Relaxed structures: Fm-3m NaF(100) on P63/mmc MoTe2(0001)

8 cells of NaF(100) on 7 of MoTe2(0001), with [01-1] along [1-100]; the film is strained by −3.5% and −4.5% in the plane and +1.5% along its normal. The learned potential PET-MAD placed the film on the substrate, for up to three pairs of terminations. DFT then relaxed up to 6 Å on each side of the interface, with the rest of the substrate held and the rest of the film rigid, and the same atoms of each slab alone.

The interface (64 F, 28 Mo, 64 Na and 56 Te atoms), relaxed in r2SCAN+rVV10:
212
Lattice="0 6.1415 0 -12.4104 -3.0708 0 0 0 57.6" pbc="T T F"
Te -10.642 -2.047 6.632
Te -8.87 1.024 6.632
Te -5.324 1.024 6.632
Te -1.778 1.024 6.632
Te -7.097 4.094 6.632
Te -3.551 4.094 6.632
Te -0.005 4.094 6.632
Mo -8.872 -1.023 8.421
Mo -5.326 -1.023 8.421
Mo -10.644 2.048 8.421
Mo -7.099 2.048 8.421
Mo -3.553 2.048 8.421
Mo -0.007 2.048 8.421
Mo -1.78 5.119 8.421
Te -10.643 -2.047 10.215
Te -8.87 1.023 10.215
Te -5.325 1.024 10.215
Te -1.779 1.024 10.215
Te -7.098 4.094 10.215
Te -3.552 4.094 10.215
Te -0.006 4.094 10.215
Te -8.865 -1.024 13.693
Te -5.319 -1.024 13.693
Te -10.637 2.047 13.693
Te -7.092 2.047 13.693
Te -3.546 2.047 13.693
Te 0 2.047 13.693
Te -1.773 5.118 13.693
Mo -10.637 -2.047 15.488
Mo -8.865 1.024 15.488
Mo -5.319 1.024 15.488
Mo -1.773 1.024 15.488
Mo -7.092 4.094 15.488
Mo -3.546 4.094 15.488
Mo 0 4.094 15.488
Te -8.865 -1.024 17.284
Te -5.319 -1.024 17.284
Te -10.637 2.047 17.284
Te -7.092 2.047 17.284
Te -3.546 2.047 17.284
Te 0 2.047 17.284
Te -1.773 5.118 17.284
Te -10.637 -2.047 20.813
Te -8.865 1.024 20.813
Te -5.319 1.024 20.813
Te -1.773 1.024 20.813
Te -7.092 4.094 20.813
Te -3.546 4.094 20.813
Te 0 4.094 20.813
Mo -8.865 -1.024 22.608
Mo -5.319 -1.024 22.608
Mo -10.637 2.047 22.608
Mo -7.092 2.047 22.608
Mo -3.546 2.047 22.608
Mo 0 2.047 22.608
Mo -1.773 5.118 22.608
Te -10.637 -2.047 24.404
Te -8.865 1.024 24.404
Te -5.319 1.024 24.404
Te -1.773 1.024 24.404
Te -7.092 4.094 24.404
Te -3.546 4.094 24.404
Te 0 4.094 24.404
Te -12.404 -1.006 27.872
Te -8.858 -1.007 27.873
Te -5.312 -1.008 27.873
Te -10.63 2.065 27.872
Te -7.085 2.066 27.871
Te -3.539 2.066 27.871
Te -1.766 5.134 27.873
Mo -10.632 -2.03 29.666
Mo -12.402 1.041 29.666
Mo -8.856 1.041 29.664
Mo -5.312 1.042 29.663
Mo -1.767 1.041 29.664
Mo -7.085 4.112 29.668
Mo -3.538 4.111 29.667
Te -12.407 -1.006 31.453
Te -8.86 -1.003 31.454
Te -5.311 -1.002 31.454
Te -10.627 2.065 31.453
Te -7.083 2.063 31.452
Te -3.54 2.063 31.452
Te -1.763 5.138 31.454
F -11.557 -2.596 34.737
Na -10.006 -1.061 34.734
Na -6.903 -1.061 34.724
F -11.556 0.475 34.739
F -8.454 0.477 34.739
F -5.352 0.478 34.739
F -2.249 0.477 34.739
Na -0.698 2.01 34.749
F -8.454 3.544 34.736
F -5.352 3.543 34.731
F -2.249 3.545 34.735
Na -3.8 5.081 34.726
Na -0.697 5.081 34.737
Na -10.005 2.01 34.751
Na -6.903 2.01 34.757
Na -3.801 2.01 34.755
Na -5.352 3.547 37.049
Na -11.557 -2.595 37.05
F -10.006 -1.06 37.06
F -6.903 -1.06 37.056
Na -11.557 0.475 37.054
Na -8.454 0.474 37.051
Na -5.352 0.474 37.051
Na -2.25 0.474 37.05
F -10.005 2.011 37.065
F -6.903 2.011 37.066
F -3.801 2.011 37.066
F -0.699 2.011 37.064
Na -8.454 3.547 37.051
Na -2.249 3.547 37.052
F -3.801 5.081 37.057
F -0.697 5.081 37.06
F -11.557 -2.594 39.381
Na -10.007 -1.059 39.374
Na -6.903 -1.059 39.373
F -11.557 0.476 39.381
F -8.455 0.476 39.381
F -5.352 0.476 39.381
F -2.25 0.476 39.381
Na -10.006 2.012 39.375
Na -6.904 2.012 39.376
Na -3.801 2.011 39.374
Na -0.699 2.011 39.376
F -8.455 3.548 39.381
F -5.352 3.547 39.38
F -2.25 3.547 39.381
Na -3.801 5.082 39.373
Na -0.698 5.083 39.373
Na -11.558 -2.594 41.7
F -10.006 -1.058 41.7
F -6.904 -1.058 41.7
Na -11.558 0.477 41.7
Na -8.455 0.477 41.7
Na -5.352 0.477 41.7
Na -2.25 0.477 41.7
F -10.006 2.012 41.7
F -6.904 2.012 41.7
F -3.801 2.013 41.7
F -0.699 2.013 41.7
Na -8.455 3.548 41.7
Na -5.352 3.548 41.7
Na -2.25 3.548 41.7
F -3.801 5.083 41.7
F -0.699 5.083 41.7
F -11.558 -2.594 44.007
Na -10.006 -1.058 44.007
Na -6.904 -1.058 44.007
F -11.558 0.477 44.007
F -8.455 0.477 44.007
F -5.352 0.477 44.007
F -2.25 0.477 44.007
Na -10.006 2.012 44.007
Na -6.904 2.012 44.007
Na -3.801 2.013 44.007
Na -0.699 2.013 44.007
F -8.455 3.548 44.007
F -5.352 3.548 44.007
F -2.25 3.548 44.007
Na -3.801 5.083 44.007
Na -0.699 5.083 44.007
Na -11.558 -2.594 46.314
F -10.006 -1.058 46.314
F -6.904 -1.058 46.314
Na -11.558 0.477 46.314
Na -8.455 0.477 46.314
Na -5.352 0.477 46.314
Na -2.25 0.477 46.314
F -10.006 2.012 46.314
F -6.904 2.012 46.314
F -3.801 2.013 46.314
F -0.699 2.013 46.314
Na -8.455 3.548 46.314
Na -5.352 3.548 46.314
Na -2.25 3.548 46.314
F -3.801 5.083 46.314
F -0.699 5.083 46.314
F -11.55 -2.59 48.63
Na -10 -1.055 48.639
Na -6.898 -1.055 48.639
F -11.55 0.481 48.63
F -8.447 0.481 48.63
F -5.345 0.481 48.63
F -2.242 0.481 48.63
Na -10 2.016 48.639
Na -6.898 2.016 48.639
Na -3.795 2.016 48.639
Na -0.693 2.016 48.639
F -8.447 3.552 48.63
F -5.345 3.552 48.63
F -2.242 3.552 48.63
Na -3.795 5.087 48.639
Na -0.693 5.087 48.639
Na -11.556 -2.596 50.94
Na -11.556 0.475 50.94
Na -8.454 0.475 50.94
Na -5.351 0.475 50.94
Na -2.249 0.475 50.94
Na -8.454 3.545 50.94
Na -5.351 3.545 50.94
Na -2.249 3.545 50.94
F -10.004 -1.06 50.986
F -6.902 -1.06 50.986
F -10.004 2.011 50.986
F -6.902 2.011 50.986
F -3.799 2.011 50.986
F -0.696 2.011 50.986
F -3.799 5.082 50.986
F -0.696 5.082 50.986

The strained slab of Fm-3m NaF(100) alone (64 F and 64 Na atoms), relaxed in r2SCAN+rVV10:
128
Lattice="0 6.1415 0 -12.4104 -3.0708 0 0 0 30.24" pbc="T T F"
F -11.559 -2.594 6.996
Na -10.007 -1.058 7.014
Na -6.905 -1.058 7.013
F -11.559 0.477 6.994
F -8.456 0.477 6.997
F -5.354 0.477 6.997
F -2.251 0.477 6.995
Na -10.007 2.013 7.011
Na -6.905 2.013 7.013
Na -3.803 2.013 7.013
Na -0.7 2.012 7.011
F -8.456 3.548 6.996
F -5.354 3.548 6.996
F -2.251 3.548 6.996
Na -3.802 5.083 7.011
Na -0.7 5.083 7.01
Na -11.56 -2.593 9.329
F -10.009 -1.057 9.332
F -6.906 -1.058 9.333
Na -11.56 0.478 9.325
Na -8.457 0.478 9.328
Na -5.354 0.478 9.328
Na -2.252 0.478 9.326
F -10.008 2.013 9.332
F -6.905 2.013 9.333
F -3.803 2.013 9.332
F -0.7 2.013 9.332
Na -8.457 3.549 9.328
Na -5.354 3.549 9.329
Na -2.252 3.549 9.329
F -3.803 5.084 9.332
F -0.701 5.084 9.331
F -11.559 -2.592 11.656
Na -10.008 -1.056 11.654
Na -6.905 -1.057 11.654
F -11.559 0.479 11.655
F -8.456 0.479 11.655
F -5.354 0.479 11.655
F -2.251 0.479 11.655
Na -10.008 2.014 11.655
Na -6.905 2.014 11.654
Na -3.802 2.014 11.654
Na -0.7 2.014 11.655
F -8.457 3.55 11.655
F -5.354 3.549 11.655
F -2.251 3.549 11.655
Na -3.802 5.085 11.655
Na -0.7 5.085 11.654
Na -11.559 -2.591 13.978
F -10.008 -1.056 13.978
F -6.905 -1.056 13.978
Na -11.559 0.479 13.978
Na -8.457 0.479 13.978
Na -5.354 0.479 13.978
Na -2.251 0.479 13.978
F -10.008 2.015 13.978
F -6.905 2.015 13.978
F -3.803 2.015 13.978
F -0.7 2.015 13.978
Na -8.457 3.55 13.978
Na -5.354 3.55 13.978
Na -2.251 3.55 13.978
F -3.803 5.085 13.978
F -0.7 5.085 13.978
F -11.559 -2.591 16.285
Na -10.008 -1.056 16.285
Na -6.905 -1.056 16.285
F -11.559 0.479 16.285
F -8.457 0.479 16.285
F -5.354 0.479 16.285
F -2.251 0.479 16.285
Na -10.008 2.015 16.285
Na -6.905 2.015 16.285
Na -3.803 2.015 16.285
Na -0.7 2.015 16.285
F -8.457 3.55 16.285
F -5.354 3.55 16.285
F -2.251 3.55 16.285
Na -3.803 5.085 16.285
Na -0.7 5.085 16.285
Na -11.559 -2.591 18.592
F -10.008 -1.056 18.592
F -6.905 -1.056 18.592
Na -11.559 0.479 18.592
Na -8.457 0.479 18.592
Na -5.354 0.479 18.592
Na -2.251 0.479 18.592
F -10.008 2.015 18.592
F -6.905 2.015 18.592
F -3.803 2.015 18.592
F -0.7 2.015 18.592
Na -8.457 3.55 18.592
Na -5.354 3.55 18.592
Na -2.251 3.55 18.592
F -3.803 5.085 18.592
F -0.7 5.085 18.592
F -11.551 -2.587 20.908
Na -10.002 -1.053 20.917
Na -6.899 -1.053 20.917
F -11.551 0.483 20.908
F -8.449 0.483 20.908
F -5.346 0.483 20.908
F -2.244 0.483 20.908
Na -10.002 2.018 20.917
Na -6.899 2.018 20.917
Na -3.797 2.018 20.917
Na -0.694 2.018 20.917
F -8.449 3.554 20.908
F -5.346 3.554 20.908
F -2.244 3.554 20.908
Na -3.797 5.089 20.917
Na -0.694 5.089 20.917
Na -11.558 -2.594 23.218
Na -11.558 0.477 23.218
Na -8.455 0.477 23.218
Na -5.353 0.477 23.218
Na -2.25 0.477 23.218
Na -8.455 3.547 23.218
Na -5.353 3.548 23.218
Na -2.25 3.547 23.218
F -10.006 -1.058 23.265
F -6.903 -1.058 23.265
F -10.006 2.013 23.265
F -6.903 2.013 23.265
F -3.8 2.013 23.265
F -0.698 2.013 23.265
F -3.8 5.084 23.265
F -0.698 5.084 23.265
